Computed properties of PoBiBr (P3m1)

The starting structure is a guess, made by putting other elements into another crystal's structure, with its cell estimated from like compounds, by learned potentials and a fit to DFT's volumes.

The geometry is from HSE06+D3 (VASP, 450 eV cutoff) under symmetry constraints. Single-point runs followed with MS1 (VASP). Values from r2SCAN+D3(BJ) (VASP) and the machine-learned potential PET-MAD-S 1.6+D3(BJ) follow a separate relaxation.

Computing times, on virtual CPUs of a shared Intel Xeon server
Method | k-points | One run
HSE06+D3 (VASP) | 3×3×2 | 2.1 min on 1 CPU
r2SCAN+D3(BJ) (VASP) | 7×7×4 | 71 s on 1 CPU
MS1 (VASP) | 7×7×4 | 57 s on 1 CPU
r2SCAN+rVV10 (VASP) | 7×7×4 | 77 s on 1 CPU
PBE0 (VASP) | 4×4×2 | 2.3 min on 1 CPU
HSE06+BSE (VASP) | 10×10×6 | 43 min on 16 CPUs
PET-MAD-S 1.6+D3(BJ) | n/a | under 1 s on 1 CPU
One run is the wall time to compute the 3-atom cell from scratch, at fixed geometry with those k-points, plus any analysis of its bands, orbitals and charges, which differs between methods. Semilocal runs correct the energies, forces and stresses of HSE06+D3 (VASP) for a coarse k-mesh, and a single run's time leaves them out. The time of a method with +BSE in its name includes its semilocal bands and screening, but not the run whose gap it borrows.

Spin-orbit coupling is left out of the properties listed below, though the crystal holds Bi. The formation energy's elemental references include the Br2 molecule. Spin-orbit coupling splits the 6p bands of Po by 2 eV or more, so the gaps, masses and densities of states of a method without it are rough. Optical values are for the mean permittivity over polarisations, from direct transitions, broadened by 0.1 eV or more, and lack excitons, local fields and phonons. They have a k-mesh of their own (16×16×8), which can leave them a few per cent off. For HSE06+D3 they come from its own bands, often on a coarser mesh. The onset of absorption is not the band gap. In tests on known crystals, it was typically 23% too low in PBEsol and 8% too low in r2SCAN, but 9% too high with the hybrid HSE06. In tests on transparent crystals, the index at 589 nm was typically 11% too high in PBEsol and 6% too high in r2SCAN, and 3 or 4% off with the hybrid HSE06. HSE06+D3 (VASP): In tests on layered crystals, this functional mostly had a layer's own lattice within 1%, but put the layers 2 to 3% too far apart. MS1 is a meta-GGA “made simple”, with one fitted parameter. MS1 typically makes a semiconductor's gap 0.6 eV too narrow. The HSE06+D3 k-mesh is coarse, which can put its gap about 0.1 eV off.

Trigonal, P3m1 (No. 156), with a = 4.345 Å, c = 6.583 Å
Br 1c (2/3, 1/3, 0.716)
Bi 1a (0, 0, 0.000)
Po 1b (1/3, 2/3, 0.272)

Property | HSE06+D3 | r2SCAN+D3(BJ) | PET-MAD-S 1.6+D3(BJ) | MS1
Band gap (eV) | 1.24 | 0.97 | n/a | 0.76
Formation energy (eV/atom) | n/a | −0.597 | −0.575 | n/a
Volume per atom (Å³) | 35.88 | 35.81 | 35.25 | n/a
Onset of strong absorption (10 per μm), in eV | 2.18 | 1.89 | n/a | 1.67
Reflectance at 589 nm (%) | 36.0 | 41.9 | n/a | 45.1
Refractive index at 589 nm | 3.96 | 4.53 | n/a | 4.74

In HSE06+D3 the gap is direct; the valence edge is mainly Po p and Br p; the conduction edge is mainly Bi p. PBE0 typically makes a semiconductor's gap 0.5 eV too wide. The hybrid PBE0 in the program VASP disagrees on the band gap, giving 1.72 eV.

At 0 K, rev-vdW-DF2 in the program VASP finds no imaginary vibration at the zone centre.